Relaxed surfaces of Ta49Se17As6 (Pm)

Miller indices refer to the conventional cell with roughly a = 9.5 Å, b = 14.2 Å, c = 9.7 Å, beta = 90.0°. A slab's termination, or an adsorbate's site, needn't be the most stable one. Unless it was free, the lattice is the bulk crystal's, which may come from another functional.

A (001) slab (12 As, 34 Se and 98 Ta atoms), relaxed in r2SCAN+rVV10 with the first 72 atoms held:
144
Lattice="9.5177 0 0 0 14.2287 0 0 0 32.5319" pbc="T T F"
Ta 2.437 0 12.412
Ta 7.207 0 12.437
Ta 0.075 2.361 12.431
Ta 4.826 2.365 12.423
Ta 2.456 4.728 12.412
Ta 7.225 4.734 12.419
Ta 0.082 7.114 12.414
Ta 4.847 7.114 12.399
Ta 2.456 9.501 12.412
Ta 7.225 9.494 12.419
Ta 0.075 11.867 12.431
Ta 4.826 11.864 12.423
Ta 4.833 4.744 14.041
Ta 2.457 7.114 14.038
Ta 7.217 7.114 14.03
Ta 4.833 9.485 14.041
Ta 0.078 0 14.078
Ta 4.805 0 14.108
Ta 2.443 2.357 14.077
Ta 7.217 2.375 14.104
Ta 0.074 4.699 14.087
Ta 0.074 9.53 14.087
Ta 2.443 11.872 14.077
Ta 7.217 11.853 14.104
As 7.169 0 15.225
Se 4.823 2.388 15.249
Se 2.454 4.752 15.238
Se 0.075 7.114 15.225
Se 4.834 7.114 15.225
Se 2.454 9.476 15.238
Se 4.823 11.841 15.249
As 2.419 0 15.282
As 0.088 2.31 15.32
Se 7.208 4.751 15.253
Se 7.208 9.478 15.253
As 0.088 11.919 15.32
Ta 8.936 0 17.212
Se 4.711 0 17.824
As 7.214 2.256 17.801
Se 2.399 2.375 17.801
Se 0.053 4.744 17.817
Se 4.819 4.742 17.807
Se 2.435 7.114 17.823
Se 7.191 7.114 17.832
Se 0.053 9.485 17.817
Se 4.819 9.487 17.807
Se 2.399 11.854 17.801
As 7.214 11.973 17.801
Ta 2.272 0 18.897
Ta 0.021 2.336 18.95
Ta 0.021 11.892 18.95
Ta 4.799 2.367 18.98
Ta 2.438 4.737 19.004
Ta 7.193 4.694 18.974
Ta 0.051 7.114 19.024
Ta 4.813 7.114 19.004
Ta 2.438 9.492 19.004
Ta 7.193 9.535 18.974
Ta 4.799 11.861 18.98
Ta 7.041 0 19.12
Ta 4.72 0 20.65
Ta 9.514 0 20.593
Ta 2.392 2.358 20.628
Ta 0.031 4.72 20.636
Ta 4.795 4.736 20.636
Ta 2.407 7.114 20.646
Ta 7.182 7.114 20.634
Ta 0.031 9.509 20.636
Ta 4.795 9.493 20.636
Ta 2.392 11.871 20.628
Ta 7.155 2.384 20.659
Ta 7.155 11.844 20.659
Ta 9.448 0 7.885
Se 2.404 2.338 8.004
As 7.291 2.274 8.019
Se 0.09 4.747 8.046
Se 4.848 4.732 7.994
Se 2.474 7.114 8.025
Se 7.222 7.114 8.029
Se 0.09 9.482 8.046
Se 4.848 9.497 7.994
Se 2.404 11.89 8.004
As 7.291 11.954 8.019
Se 4.787 0 8.05
Ta 2.381 0 9.244
Ta 4.845 2.37 9.213
Ta 2.485 4.732 9.243
Ta 7.224 4.699 9.221
Ta 4.848 7.114 9.239
Ta 2.485 9.497 9.243
Ta 7.224 9.53 9.221
Ta 4.845 11.859 9.213
Ta 7.182 0 9.332
Ta 0.076 2.352 9.285
Ta 0.088 7.114 9.27
Ta 0.076 11.877 9.285
Ta 0.06 0 10.926
Ta 4.808 0 10.882
Ta 2.468 2.374 10.875
Ta 7.193 2.38 10.901
Ta 0.08 4.731 10.881
Ta 4.847 4.739 10.861
Ta 2.456 7.114 10.876
Ta 7.23 7.114 10.864
Ta 0.08 9.497 10.881
Ta 4.847 9.49 10.861
Ta 7.193 11.848 10.901
Ta 2.468 11.855 10.875
Ta 2.376 0 22.163
Ta 7.147 0 22.188
Ta 0.02 2.36 22.168
Ta 4.77 2.366 22.188
Ta 2.405 4.731 22.177
Ta 7.169 4.737 22.18
Ta 0.031 7.114 22.176
Ta 4.794 7.114 22.163
Ta 2.405 9.497 22.177
Ta 7.169 9.492 22.18
Ta 0.02 11.869 22.168
Ta 4.77 11.862 22.188
Ta 0.007 0 23.83
Ta 4.766 0 23.837
Ta 2.391 2.366 23.826
Ta 7.164 2.367 23.838
Ta 0.031 4.73 23.813
Ta 4.784 4.742 23.804
Ta 2.421 7.114 23.793
Ta 7.166 7.114 23.785
Ta 0.031 9.499 23.813
Ta 4.784 9.487 23.804
Ta 2.391 11.862 23.826
Ta 7.164 11.862 23.838
As 2.392 0 24.988
As 7.137 0 25.002
As 0.021 2.384 24.99
Se 4.775 2.392 25.035
Se 2.412 4.758 25.032
Se 7.159 4.756 25.031
Se 0.029 7.114 25.019
Se 4.79 7.114 25.023
Se 2.412 9.471 25.032
Se 7.159 9.472 25.031
As 0.021 11.845 24.99
Se 4.775 11.837 25.035

A (010) slab (6 As, 17 Se and 49 Ta atoms), relaxed in r2SCAN+rVV10 with the first 24 atoms held:
72
Lattice="9.5177 0 0 -0.0543 9.7618 0 0 0 26.7668" pbc="T T F"
Ta 4.826 0.847 12.2
Ta 0.075 0.855 12.203
Ta 2.443 2.5 12.207
Ta 7.217 2.527 12.189
Se 4.823 3.673 12.177
Se 2.399 6.224 12.189
Ta 0.021 7.373 12.228
Ta 4.799 7.403 12.197
Ta 2.392 9.051 12.207
Ta 7.155 9.082 12.18
As 0.088 3.744 12.255
As 7.214 6.224 12.309
Ta 2.437 0.835 14.564
Ta 7.207 0.86 14.564
Ta 0.078 2.501 14.564
Ta 4.805 2.531 14.564
As 7.169 3.648 14.564
As 2.419 3.706 14.564
Ta 8.936 5.635 14.564
Se 4.711 6.247 14.564
Ta 2.272 7.32 14.564
Ta 7.041 7.543 14.564
Ta -0.004 9.016 14.564
Ta 4.72 9.073 14.564
Se 4.838 3.319 7.021
Se 2.432 6.561 7.039
Se 0.083 3.335 7.062
Se 7.183 6.555 7.094
Ta 4.845 0.746 7.593
Ta 0.086 0.761 7.607
Ta 2.466 2.376 7.625
Ta 7.218 2.374 7.619
Ta 0.055 7.524 7.641
Ta 4.797 7.511 7.631
Ta 2.411 9.137 7.598
Ta 7.184 9.138 7.609
Ta 4.835 2.546 9.764
Ta 0.071 2.586 9.833
Se 2.453 3.758 9.802
Se 7.206 3.77 9.804
Se 0.049 6.134 9.824
Se 4.821 6.139 9.821
Ta 2.426 7.344 9.778
Ta 7.2 7.324 9.848
Ta 2.454 0.872 9.895
Ta 7.225 0.882 9.887
Ta 0.031 9.018 9.909
Ta 4.795 9.025 9.891
As 7.224 6.147 16.799
Ta 0.081 0.885 16.865
Ta 4.832 0.883 16.875
As 0.094 3.825 16.869
Se 2.405 6.13 16.949
Ta 0.029 7.313 16.926
Ta 2.4 9.005 16.865
Ta 7.166 9.055 16.885
Ta 2.441 2.557 16.955
Ta 7.227 2.608 16.986
Se 4.821 3.758 16.98
Ta 4.815 7.32 16.983
Ta 0.089 2.423 19.099
Ta 2.456 7.505 19.141
Ta 7.213 7.463 19.066
Ta 0.046 9.135 19.143
Ta 2.465 0.746 19.165
Ta 7.249 0.753 19.166
Ta 4.848 2.371 19.157
Ta 4.813 9.136 19.161
Se 2.47 3.308 19.738
Se 7.218 3.337 19.717
Se 0.08 6.555 19.692
Se 4.836 6.554 19.697

A (100) slab (12 As, 34 Se and 98 Ta atoms), relaxed in r2SCAN+rVV10 with the first 72 atoms held:
144
Lattice="9.762 0 0 0 14.2287 0 0 0 31.6689" pbc="T T F"
Ta 5.638 0 11.672
Ta 2.501 0 12.314
Ta 9.016 0 12.268
As 3.743 2.31 12.331
Ta 7.373 2.336 12.284
Ta 0.854 2.361 12.302
Ta 2.51 4.699 12.311
Se 6.24 4.744 12.309
Ta 9.059 4.72 12.304
Ta 0.837 7.114 12.309
Se 3.648 7.114 12.317
Ta 7.447 7.114 12.314
Ta 2.51 9.53 12.311
Se 6.24 9.485 12.309
Ta 9.059 9.509 12.304
Ta 0.854 11.867 12.302
As 3.743 11.919 12.331
Ta 7.373 11.892 12.284
Ta 7.308 0 14.534
Ta 0.821 0 14.663
As 3.692 0 14.661
Ta 2.487 2.357 14.679
Se 6.211 2.375 14.656
Ta 9.038 2.358 14.664
Ta 0.822 4.728 14.683
Ta 7.414 4.737 14.701
Se 3.647 4.752 14.696
Ta 2.447 7.114 14.693
Se 6.233 7.114 14.692
Ta 9.056 7.114 14.68
Ta 0.822 9.501 14.683
Se 3.647 9.476 14.696
Ta 7.414 9.492 14.701
Ta 2.487 11.872 14.679
Se 6.211 11.854 14.656
Ta 9.038 11.871 14.664
Ta 2.504 0 17.041
Se 6.221 0 16.968
Ta 9.047 0 16.993
Ta 0.82 2.365 17.053
Se 3.646 2.388 17.066
Ta 7.376 2.367 17.062
Ta 2.438 4.744 17.068
Se 6.203 4.742 17.076
Ta 9.033 4.736 17.068
Ta 0.796 7.114 17.073
Se 3.622 7.114 17.076
Ta 7.4 7.114 17.076
Ta 2.438 9.485 17.068
Se 6.203 9.487 17.076
Ta 9.033 9.493 17.068
Se 3.646 11.841 17.066
Ta 0.82 11.864 17.053
Ta 7.376 11.861 17.062
Ta 7.504 0 19.305
Ta 0.82 0 19.433
As 3.608 0 19.411
Ta 9.042 2.384 19.428
Se 6.215 7.114 19.448
Ta 9.042 11.844 19.428
As 6.184 2.256 19.471
Ta 2.487 2.375 19.453
Ta 0.802 4.734 19.452
Ta 7.357 4.694 19.456
Se 3.636 4.751 19.451
Ta 2.413 7.114 19.453
Ta 9.017 7.114 19.454
Ta 0.802 9.494 19.452
Se 3.636 9.478 19.451
Ta 7.357 9.535 19.456
Ta 2.487 11.853 19.453
As 6.184 11.973 19.471
Se 6.621 0 7.032
Se 3.363 2.391 7.11
Se 3.363 11.837 7.11
Se 6.577 4.744 7.181
Se 3.341 7.114 7.151
Se 6.577 9.484 7.181
Ta 9.198 0 7.601
Ta 2.461 0 7.677
Ta 0.799 2.364 7.675
Ta 7.511 2.353 7.733
Ta 2.395 4.746 7.735
Ta 9.164 4.728 7.697
Ta 0.761 7.114 7.698
Ta 7.535 7.114 7.731
Ta 2.395 9.483 7.735
Ta 9.164 9.501 7.697
Ta 0.799 11.865 7.675
Ta 7.511 11.876 7.733
Ta 7.497 0 9.738
As 3.717 0 9.883
Ta 2.615 2.378 9.894
Ta 7.329 4.677 9.898
Se 3.784 4.754 9.93
Ta 2.539 7.114 9.9
Se 6.182 7.114 9.932
Se 3.784 9.475 9.93
Ta 7.329 9.552 9.898
Ta 2.615 11.851 9.894
Ta 0.901 0 9.957
As 6.135 2.244 9.965
Ta 9.055 2.377 9.974
Ta 0.888 4.731 9.996
Ta 9.031 7.114 9.992
Ta 0.888 9.498 9.996
Ta 9.055 11.852 9.974
As 6.135 11.985 9.965
Ta 5.559 0 21.233
Ta 8.923 0 21.701
Ta 7.247 2.335 21.846
Ta 0.815 2.357 21.763
Ta 8.976 4.725 21.76
Se 6.091 4.753 21.835
Ta 0.826 7.114 21.767
Se 6.091 9.475 21.835
Ta 8.976 9.503 21.76
Ta 0.815 11.872 21.763
Ta 7.247 11.894 21.846
Ta 2.47 0 21.89
As 3.744 2.28 21.877
Ta 2.52 4.682 21.876
Se 3.672 7.114 21.852
Ta 7.33 7.114 21.859
Ta 2.52 9.547 21.876
As 3.744 11.949 21.877
Ta 7.078 0 23.711
Ta 0.628 0 24.037
Ta 9.027 2.332 24.027
Ta 7.479 4.752 24.029
Ta 2.299 7.114 24.045
Ta 7.479 9.477 24.029
Ta 9.027 11.896 24.027
Ta 2.319 2.338 24.07
Ta 0.686 4.711 24.059
Ta 9.1 7.114 24.057
Ta 0.686 9.518 24.059
Ta 2.319 11.891 24.07
Se 6.459 2.385 24.567
Se 3.256 4.74 24.633
Se 6.524 7.114 24.629
Se 3.256 9.488 24.633
Se 6.459 11.844 24.567
As 3.147 0 24.73

A (011) slab (12 As, 34 Se and 98 Ta atoms), relaxed in r2SCAN+rVV10 with the first 104 atoms held:
144
Lattice="9.5177 0 0 -0.0543 17.2554 0 0 0 35.5777" pbc="T T F"
Ta 0.075 2.431 12.414
Ta 4.826 2.429 12.405
Ta 4.833 5.306 12.393
Ta 0.021 13.977 12.397
Ta 4.799 13.969 12.439
Ta -0.004 16.834 12.43
Ta 0.074 5.295 12.456
Ta 4.72 16.866 12.477
Se 4.819 11.347 12.815
Se 0.053 11.351 12.824
Se 2.454 5.99 13.375
Se 7.208 5.997 13.388
Ta 2.437 0.472 13.733
Ta 7.207 0.487 13.754
Ta 2.443 3.358 13.773
Ta 7.217 3.389 13.785
Ta 2.438 12.029 13.8
Ta 7.193 12.047 13.75
Ta 2.392 14.909 13.793
Ta 7.155 14.905 13.833
Se 2.435 9.4 14.171
Se 7.191 9.405 14.178
Se 4.823 4.047 14.722
As 0.088 4.022 14.825
Ta 0.078 1.415 15.107
Ta 4.805 1.432 15.132
Ta 4.813 10.068 15.144
Ta 0.031 12.966 15.136
Ta 4.795 12.953 15.145
Ta 0.021 15.792 15.085
Ta 4.772 15.785 15.081
Ta 0.051 10.079 15.161
Se 0.053 7.442 15.506
Se 4.819 7.434 15.5
As 2.419 2.096 16.1
As 7.169 2.064 16.053
Ta 2.402 13.83 16.409
Ta 7.171 13.828 16.418
Ta 2.389 16.726 16.44
Ta 2.438 8.108 16.49
Ta 7.193 8.055 16.489
Ta 2.407 10.997 16.498
Ta 7.182 10.99 16.489
Ta 7.163 16.726 16.473
Se 2.399 5.48 16.834
As 7.214 5.381 16.901
Se 4.823 0.109 17.424
As 0.088 0.213 17.438
Ta 8.936 3.188 17.692
Ta 4.793 11.854 17.748
Ta 0.021 6.098 17.803
Ta 4.799 6.14 17.81
Ta 0.031 9.017 17.845
Ta 4.795 9.03 17.836
Ta 0.028 11.863 17.76
Ta 4.778 14.738 17.761
Ta 0.02 14.801 17.773
Se 4.711 3.534 18.196
Se 2.399 15.408 18.752
Se 7.154 15.417 18.764
Ta 2.272 4.141 19.081
Ta 2.402 9.894 19.109
Ta 7.171 9.903 19.111
Ta 2.403 12.781 19.099
Ta 7.163 12.777 19.093
Ta 2.392 7.065 19.175
Ta 7.155 7.104 19.185
Ta 7.041 4.267 19.265
Se 2.399 1.563 19.521
As 7.214 1.661 19.453
Se 0.02 13.453 20.078
Se 4.78 13.453 20.078
Ta 0.021 2.245 20.446
Ta 4.778 10.829 20.443
Ta 4.799 2.236 20.489
Ta -0.004 5.101 20.479
Ta 4.72 5.133 20.527
Ta 0.021 7.953 20.463
Ta 4.772 7.951 20.455
Ta 0.02 10.817 20.506
Se -0.002 16.874 20.874
Se 4.765 16.87 20.864
Se 2.399 11.513 21.425
Se 7.154 11.52 21.438
Ta 2.438 0.296 21.85
Ta 7.193 0.314 21.8
Ta 2.392 3.177 21.842
Ta 2.383 5.995 21.783
Ta 7.152 6.009 21.804
Ta 2.389 8.881 21.822
Ta 7.163 8.911 21.834
Ta 7.155 3.172 21.883
Se 2.381 14.923 22.22
Se 7.137 14.928 22.228
Se 4.769 9.569 22.772
As 0.034 9.545 22.875
Ta 0.021 4.059 23.135
Ta 4.772 4.052 23.13
Ta 0.031 1.233 23.185
Ta 4.795 1.22 23.194
Ta 0.024 6.937 23.157
Ta 4.751 6.954 23.182
Ta -0.003 15.602 23.21
Ta 4.758 15.591 23.194
Se 4.838 2.515 7.515
Se 0.087 2.608 7.518
Ta 7.215 2.536 8.628
Ta 2.464 2.607 8.634
Se 2.306 17.193 8.702
As 7.255 17.137 8.782
Ta 4.841 0.717 9.679
Ta 0.069 0.769 9.759
Ta 0.067 3.614 9.94
Ta 4.844 3.579 9.929
Ta 9.365 15.285 9.912
Se 4.721 15.328 10.117
Ta 2.459 1.559 11.117
Ta 7.187 1.578 11.147
Ta 2.454 4.337 11.117
Ta 7.223 4.332 11.125
Ta 2.322 15.955 11.061
Ta 7.093 16.007 11.161
Se 2.383 13.314 11.42
As 7.21 13.38 11.384
As 2.391 7.568 24.129
As 7.139 7.578 24.125
Ta 2.406 2.104 24.467
Ta 7.169 2.105 24.474
Ta 2.387 4.949 24.536
Ta 7.169 4.96 24.543
Ta 2.367 16.579 24.468
Ta 7.129 16.59 24.458
As 0.02 5.571 25.491
Se 4.775 5.571 25.516
Ta 4.8 0.047 25.651
Ta 0.037 0.063 25.654
Ta 0.028 2.934 25.897
Ta 4.784 2.907 25.898
Ta 2.421 1.022 26.944
Ta 7.171 1.018 26.946
Se 2.412 3.649 26.909
Se 7.154 3.648 26.907
Se 0.035 1.115 28.074
Se 4.795 1.099 28.077

A (011) slab (12 As, 34 Se and 98 Ta atoms), relaxed in r2SCAN+rVV10 with the first 104 atoms held:
144
Lattice="9.5177 0 0 -0.0543 17.2554 0 0 0 35.5924" pbc="T T F"
Ta 2.456 4.371 12.388
Ta 7.225 4.381 12.39
Ta 2.457 7.259 12.378
Ta 7.217 7.255 12.372
Ta 2.272 15.874 12.361
Ta 2.446 1.542 12.454
Ta 7.209 1.582 12.464
Ta 7.041 16 12.544
As 7.214 13.394 12.733
Se 2.399 13.296 12.8
Se 0.075 7.93 13.357
Se 4.834 7.931 13.358
Ta 0.075 2.431 13.743
Ta 4.826 2.429 13.734
Ta 4.833 5.306 13.722
Ta 0.021 13.977 13.726
Ta 0.074 5.295 13.785
Ta 4.799 13.969 13.768
Ta -0.004 16.834 13.759
Ta 4.72 16.866 13.806
Se 4.819 11.347 14.144
Se 0.053 11.351 14.153
Se 2.454 5.99 14.704
Se 7.208 5.997 14.717
Ta 2.437 0.472 15.062
Ta 7.207 0.487 15.083
Ta 2.443 3.358 15.102
Ta 7.217 3.389 15.114
Ta 2.438 12.029 15.129
Ta 7.193 12.047 15.079
Ta 2.392 14.909 15.122
Ta 7.155 14.905 15.162
Se 2.435 9.4 15.5
Se 7.191 9.405 15.507
Se 4.823 4.047 16.051
As 0.088 4.022 16.154
Ta 0.078 1.415 16.436
Ta 0.021 15.792 16.414
Ta 4.772 15.785 16.41
Ta 4.805 1.432 16.461
Ta 0.051 10.079 16.49
Ta 4.813 10.068 16.473
Ta 0.031 12.966 16.465
Ta 4.795 12.953 16.474
Se 0.053 7.442 16.835
Se 4.819 7.434 16.829
As 2.419 2.096 17.429
As 7.169 2.064 17.382
Ta 2.402 13.83 17.738
Ta 7.171 13.828 17.747
Ta 2.438 8.108 17.819
Ta 7.193 8.055 17.818
Ta 2.407 10.997 17.827
Ta 7.182 10.99 17.818
Ta 2.389 16.726 17.769
Ta 7.163 16.726 17.802
As 7.214 5.381 18.23
Se 2.399 5.48 18.163
Se 4.823 0.109 18.753
As 0.088 0.213 18.767
Ta 8.936 3.188 19.021
Ta 0.021 6.098 19.132
Ta 4.799 6.14 19.139
Ta 0.028 11.863 19.089
Ta 4.793 11.854 19.077
Ta 4.778 14.738 19.09
Ta 0.02 14.801 19.102
Ta 0.031 9.017 19.174
Ta 4.795 9.03 19.165
Se 4.711 3.534 19.525
Se 2.399 15.408 20.081
Se 7.154 15.417 20.093
Ta 2.272 4.141 20.41
Ta 2.402 9.894 20.438
Ta 7.171 9.903 20.44
Ta 2.403 12.781 20.428
Ta 7.163 12.777 20.422
Ta 2.392 7.065 20.504
Ta 7.155 7.104 20.514
Ta 7.041 4.267 20.594
As 7.214 1.661 20.782
Se 2.399 1.563 20.85
Se 0.02 13.453 21.407
Se 4.78 13.453 21.407
Ta 0.021 2.245 21.775
Ta 4.799 2.236 21.818
Ta -0.004 5.101 21.808
Ta 0.021 7.953 21.792
Ta 4.772 7.951 21.784
Ta 0.02 10.817 21.835
Ta 4.778 10.829 21.772
Ta 4.72 5.133 21.856
Se -0.002 16.874 22.203
Se 4.765 16.87 22.193
Se 2.399 11.513 22.754
Se 7.154 11.52 22.767
Ta 7.193 0.314 23.129
Ta 2.383 5.995 23.112
Ta 7.152 6.009 23.133
Ta 2.438 0.296 23.179
Ta 2.392 3.177 23.171
Ta 7.155 3.172 23.212
Ta 2.389 8.881 23.151
Ta 7.163 8.911 23.163
Se 7.214 4.403 7.53
Se 2.464 4.472 7.504
Ta 4.831 4.537 8.637
Ta 0.088 4.562 8.641
Se 0.08 1.934 8.701
Se 4.852 1.896 8.685
Ta 7.226 2.593 9.715
Ta 2.471 2.671 9.689
Ta 2.45 5.533 9.925
Ta 7.229 5.523 9.923
As 7.212 17.131 10.142
Se 2.359 17.239 10.066
Ta 4.831 0.641 11.047
Ta 0.067 0.652 11.091
Ta 0.079 3.493 11.118
Ta 4.844 3.483 11.109
Ta 0.078 6.272 11.118
Ta 4.843 6.267 11.099
Ta 9.271 15.176 11.265
Se 4.694 15.274 11.448
As 0.02 9.533 24.125
Se 4.77 9.567 24.129
Ta 0.037 1.279 24.438
Ta 0.02 4.037 24.447
Ta 4.801 1.271 24.452
Ta 4.775 4.05 24.471
Ta 0.008 6.903 24.53
Ta 4.77 6.91 24.535
As 2.396 7.534 25.461
As 7.137 7.553 25.472
Ta 2.405 2.009 25.631
Ta 7.182 1.996 25.636
Ta 2.39 4.89 25.868
Ta 7.172 4.903 25.886
As 0.023 5.547 26.834
Ta 4.795 2.948 26.949
Se 4.778 5.567 26.898
Ta 0.03 2.965 26.965
Se 2.421 2.986 28.065
Se 7.159 2.984 28.07

A (011) slab (18 As, 51 Se and 147 Ta atoms), relaxed in r2SCAN+rVV10 with the first 105 atoms held:
216
Lattice="9.5177 0 0 -0.0543 17.2554 0 0 0 43.642" pbc="T T F"
Ta 0.078 1.415 16.436
Ta 0.021 15.792 16.414
Ta 4.772 15.785 16.41
Ta 4.805 1.432 16.461
Ta 0.051 10.079 16.49
Ta 4.813 10.068 16.473
Ta 0.031 12.966 16.465
Ta 4.795 12.953 16.474
Se 0.053 7.442 16.835
Se 4.819 7.434 16.829
As 2.419 2.096 17.429
As 7.169 2.064 17.382
Ta 2.402 13.83 17.738
Ta 7.171 13.828 17.747
Ta 2.438 8.108 17.819
Ta 7.193 8.055 17.818
Ta 2.407 10.997 17.827
Ta 7.182 10.99 17.818
Ta 2.389 16.726 17.769
Ta 7.163 16.726 17.802
As 7.214 5.381 18.23
Se 2.399 5.48 18.163
Se 4.823 0.109 18.753
As 0.088 0.213 18.767
Ta 8.936 3.188 19.021
Ta 0.021 6.098 19.132
Ta 4.799 6.14 19.139
Ta 0.028 11.863 19.089
Ta 4.793 11.854 19.077
Ta 4.778 14.738 19.09
Ta 0.02 14.801 19.102
Ta 0.031 9.017 19.174
Ta 4.795 9.03 19.165
Se 4.711 3.534 19.525
Se 2.399 15.408 20.081
Se 7.154 15.417 20.093
Ta 2.272 4.141 20.41
Ta 2.402 9.894 20.438
Ta 7.171 9.903 20.44
Ta 2.403 12.781 20.428
Ta 7.163 12.777 20.422
Ta 2.392 7.065 20.504
Ta 7.155 7.104 20.514
Ta 7.041 4.267 20.594
As 7.214 1.661 20.782
Se 2.399 1.563 20.85
Se 0.02 13.453 21.407
Se 4.78 13.453 21.407
Ta 0.021 2.245 21.775
Ta 4.799 2.236 21.818
Ta -0.004 5.101 21.808
Ta 0.021 7.953 21.792
Ta 4.772 7.951 21.784
Ta 0.02 10.817 21.835
Ta 4.778 10.829 21.772
Ta 4.72 5.133 21.856
Se -0.002 16.874 22.203
Se 4.765 16.87 22.193
Se 2.399 11.513 22.754
Se 7.154 11.52 22.767
Ta 7.193 0.314 23.129
Ta 2.383 5.995 23.112
Ta 7.152 6.009 23.133
Ta 2.438 0.296 23.179
Ta 2.392 3.177 23.171
Ta 7.155 3.172 23.212
Ta 2.389 8.881 23.151
Ta 7.163 8.911 23.163
Se 2.381 14.923 23.549
Se 7.137 14.928 23.557
Se 4.769 9.569 24.101
As 0.034 9.545 24.204
Ta 0.031 1.233 24.514
Ta 4.795 1.22 24.523
Ta 0.021 4.059 24.464
Ta 4.772 4.052 24.459
Ta 0.024 6.937 24.486
Ta 4.751 6.954 24.511
Ta -0.003 15.602 24.539
Ta 4.758 15.591 24.523
Se -0.002 12.964 24.885
Se 4.765 12.957 24.878
As 7.115 7.586 25.431
As 2.364 7.619 25.479
Ta 2.402 2.097 25.787
Ta 7.171 2.095 25.796
Ta 2.389 4.993 25.818
Ta 7.163 4.993 25.851
Ta 2.384 13.631 25.868
Ta 7.139 13.578 25.868
Ta 2.353 16.52 25.877
Ta 7.128 16.513 25.867
Se 2.345 11.002 26.212
As 7.16 10.904 26.28
Se 4.769 5.631 26.803
As 0.034 5.736 26.817
Ta 0.028 0.13 27.139
Ta 4.793 0.121 27.126
Ta 4.778 3.005 27.139
Ta 8.882 8.711 27.07
Ta 0.02 3.068 27.151
Ta -0.033 11.62 27.181
Ta 4.745 11.663 27.189
Ta -0.023 14.54 27.224
Ta 4.741 14.553 27.215
Se 2.466 4.35 7.485
Se 7.217 4.302 7.507
Ta 0.089 4.416 8.622
Ta 4.832 4.396 8.62
Se 0.09 1.803 8.712
Se 4.855 1.772 8.68
Ta 7.232 2.497 9.713
Ta 2.476 2.557 9.688
Ta 2.443 5.364 9.916
Ta 7.231 5.352 9.921
Se 2.363 17.146 10.099
As 7.241 17.08 10.146
Ta 4.838 6.137 11.035
Ta 0.083 0.597 11.133
Ta 4.85 0.588 11.058
Ta 0.077 3.403 11.132
Ta 4.844 3.398 11.12
Ta 0.073 6.146 11.061
Ta 9.402 15.13 11.336
Se 4.74 15.24 11.476
Ta 2.456 7.055 12.392
Ta 7.208 7.054 12.391
Ta 2.47 1.531 12.458
Ta 7.198 1.543 12.477
Ta 2.453 4.332 12.455
Ta 7.217 4.337 12.464
Ta 2.333 15.935 12.453
Ta 7.139 15.973 12.522
Se 2.343 13.302 12.747
As 7.249 13.355 12.724
Se 0.074 8.069 12.84
Se 4.83 8.088 12.791
Ta 4.832 5.4 13.743
Ta 4.829 2.419 13.752
Ta 0.073 2.45 13.779
Ta 0.066 5.352 13.824
Ta 0.026 14.015 13.826
Ta 4.794 13.961 13.77
Ta 0.014 16.89 13.845
Ta 4.76 16.853 13.801
Se 0.044 11.344 14.143
Se 4.803 11.34 14.104
Se 2.446 6.048 14.776
Se 7.208 6.062 14.794
Ta 2.462 0.483 15.08
Ta 7.201 0.493 15.096
Ta 2.443 3.404 15.125
Ta 7.215 3.436 15.14
Ta 2.436 12.034 15.125
Ta 7.182 12.048 15.09
Ta 2.418 14.904 15.138
Ta 7.141 14.911 15.163
Se 2.435 9.404 15.466
Se 7.187 9.408 15.472
Se 4.82 4.065 16.05
As 0.089 4.037 16.178
Se 4.646 9.046 27.534
Se 2.402 3.667 28.166
Se 7.154 3.686 28.178
Ta 2.2 9.599 28.401
Ta 2.41 1.036 28.477
Ta 7.166 1.035 28.469
Ta 2.341 12.58 28.546
Ta 2.35 15.414 28.493
Ta 7.113 15.42 28.49
Ta 6.962 9.762 28.609
Ta 7.096 12.616 28.554
As 7.152 7.146 28.696
Se 2.351 7.002 28.76
Se 0.024 1.719 29.481
Se 4.786 1.712 29.486
Ta 9.488 7.66 29.723
Ta 4.752 7.65 29.778
Ta 9.459 10.597 29.801
Ta -0.037 13.443 29.819
Ta 4.715 13.467 29.839
Ta -0.026 16.329 29.841
Ta 4.726 16.332 29.833
Ta 4.653 10.645 29.86
Se 0.017 4.937 30.667
Se 4.775 4.947 30.689
Se 2.354 17.044 30.832
Se 7.1 17.038 30.831
Ta 7.155 5.97 31.032
Ta 2.391 5.933 31.117
Ta 2.343 8.68 31.084
Ta 7.102 8.689 31.138
Ta 2.32 11.502 31.135
Ta 7.09 11.511 31.163
Ta 2.331 14.372 31.207
Ta 7.109 14.381 31.218
As -0.037 15.048 32.138
Se 4.717 15.079 32.181
Ta 9.486 9.578 32.431
Ta -0.012 6.85 32.452
Ta 4.755 6.852 32.481
Ta 4.718 9.592 32.458
Ta 9.468 12.421 32.546
Ta 4.71 12.424 32.56
As 2.336 13.051 33.496
As 7.081 13.058 33.513
Ta 2.351 7.597 33.601
Ta 7.133 7.593 33.604
Ta 2.333 10.427 33.877
Ta 7.115 10.435 33.905
As -0.032 11.083 34.841
Ta 4.74 8.493 34.947
Se 4.717 11.102 34.913
Ta -0.024 8.503 34.953
Se 2.366 8.498 36.057
Se 7.103 8.509 36.064
